Relaxed structures: Zn0.625Cd0.375Se/Zn0.0625Mg0.9375S0.5625Se0.4375 on Zn0.75Cd0.25Se(001)

Each layer is strained to the substrate's lattice, and an alloy is one quasirandom cell.

Bulk Zn0.0625Mg0.9375S0.5625Se0.4375, strained in its (001) plane (15 Mg, 9 S, 7 Se and 1 Zn atoms), relaxed in r2SCAN+rVV10:
32
Lattice="8.1515 0 0 0 8.1515 0 0 0 11.4708" pbc="T T T"
Mg 4.134 4.015 0.717
Zn 8.146 0.013 0.839
Mg 4.077 0.065 0.799
Mg 8.086 4.074 0.79
S 1.99 0.025 2.13
S 6.158 0.029 2.135
Se 2.057 4.049 2.195
S 6.088 4.054 2.199
Mg 6.078 6.14 3.504
Mg 2.012 1.953 3.642
Mg 6.119 2.019 3.588
Mg 2.083 6.193 3.56
S 4.081 1.988 4.974
S 8.13 1.994 5.005
Se 8.141 6.149 5.006
S 4.094 6.159 4.963
Mg 4.076 4.076 6.283
Mg 0 4.007 6.381
Mg 4.083 8.146 6.422
Mg 8.15 0.06 6.511
S 2.067 0.013 7.847
S 6.089 0.028 7.845
Se 2.064 4.045 7.865
Se 6.088 4.061 7.866
Mg 6.058 1.966 9.339
Mg 2.029 6.176 9.282
Mg 6.116 6.201 9.272
Mg 2.118 1.955 9.351
Se 0.002 1.965 10.813
S 4.094 2.008 10.788
Se 4.08 6.146 10.788
Se 8.141 6.195 10.83

A superlattice of the two layers (7 Cd, 22 Mg, 15 S, 33 Se and 19 Zn atoms), relaxed in r2SCAN:
96
Lattice="8.1515 0 0 0 8.1515 0 0 0 34.8978" pbc="T T T"
Zn 4.102 0.006 0.679
Zn 8.129 0.052 0.73
Zn 8.141 4.02 0.727
Cd 4.091 4.079 0.677
Se 2.05 0.009 2.078
Se 6.106 0.009 2.143
Se 1.938 4.066 2.201
Se 6.218 4.068 2.249
Zn 2.017 1.998 3.539
Zn 2.007 6.154 3.519
Zn 6.142 2.004 3.603
Zn 6.153 6.149 3.586
Se 4.051 2.036 4.907
Se 4.05 6.114 4.884
Se 0.036 1.926 5.008
Se 0.037 6.225 5.003
Cd 0.064 4.077 6.549
Zn 0.053 8.15 6.542
Cd 3.988 4.083 6.567
Cd 3.994 8.143 6.574
Se 6.224 8.149 7.964
Se 6.107 4.076 8.105
Se 1.902 8.149 8.206
Se 2.021 4.076 8.346
Zn 1.99 1.997 9.695
Cd 6.161 1.988 9.683
Zn 1.99 6.152 9.696
Cd 6.161 6.161 9.686
Se 3.972 1.916 11.145
Se 3.972 6.233 11.145
Se 0.104 2.036 11.285
Se 0.105 6.113 11.284
Zn 0.047 4.076 12.689
Cd 4.048 4.075 12.658
Zn 0.044 8.15 12.681
Zn 4.029 8.151 12.671
Se 6.114 8.147 14.025
Se 2.038 8.15 14.13
Se 1.938 4.077 14.239
Se 6.226 4.077 14.154
Zn 6.153 1.99 15.49
Zn 6.146 6.158 15.5
Zn 2.008 2.006 15.567
Zn 2.011 6.146 15.574
Se 4.104 2.024 16.866
Se 4.102 6.127 16.888
Se 8.13 1.956 16.976
Se 8.129 6.195 16.981
Mg 4.081 0.014 18.433
Mg 4.151 4.062 18.391
Mg 8.083 4.074 18.431
Zn 8.136 0.001 18.487
S 1.994 0.013 19.783
S 6.15 0.012 19.803
Se 2.055 4.061 19.85
S 6.103 4.062 19.875
Mg 6.074 6.138 21.208
Mg 2.08 6.196 21.248
Mg 2.026 1.954 21.3
Mg 6.125 2.011 21.258
S 4.086 1.992 22.658
S 8.142 1.998 22.683
S 4.087 6.16 22.664
Se 8.142 6.156 22.709
Mg 4.076 4.074 23.994
Mg 4.084 0.005 24.129
Mg 0.003 4.004 24.085
Mg 8.15 0.076 24.216
S 2.067 0.025 25.567
S 6.09 0.025 25.564
Se 2.064 4.053 25.581
Se 6.091 4.054 25.579
Mg 2.039 6.186 27.013
Mg 6.118 6.192 27.002
Mg 2.107 1.967 27.082
Mg 6.052 1.96 27.071
S 4.087 2.008 28.53
Se 4.085 6.142 28.537
Se 8.148 1.972 28.555
Se 8.147 6.187 28.565
Mg 4.074 0.07 30.031
Mg 4.138 4.005 29.953
Mg 8.098 4.074 30.025
Zn 8.149 0.01 30.057
S 1.979 0.028 31.374
S 6.17 0.027 31.367
S 6.096 4.049 31.441
Se 2.065 4.048 31.453
Mg 6.078 6.141 32.75
Mg 6.149 2.01 32.839
Mg 2.075 6.202 32.822
Mg 2.003 1.949 32.912
S 4.098 1.912 34.192
S 4.099 6.246 34.19
S 8.129 2.03 34.312
Se 8.129 6.116 34.287
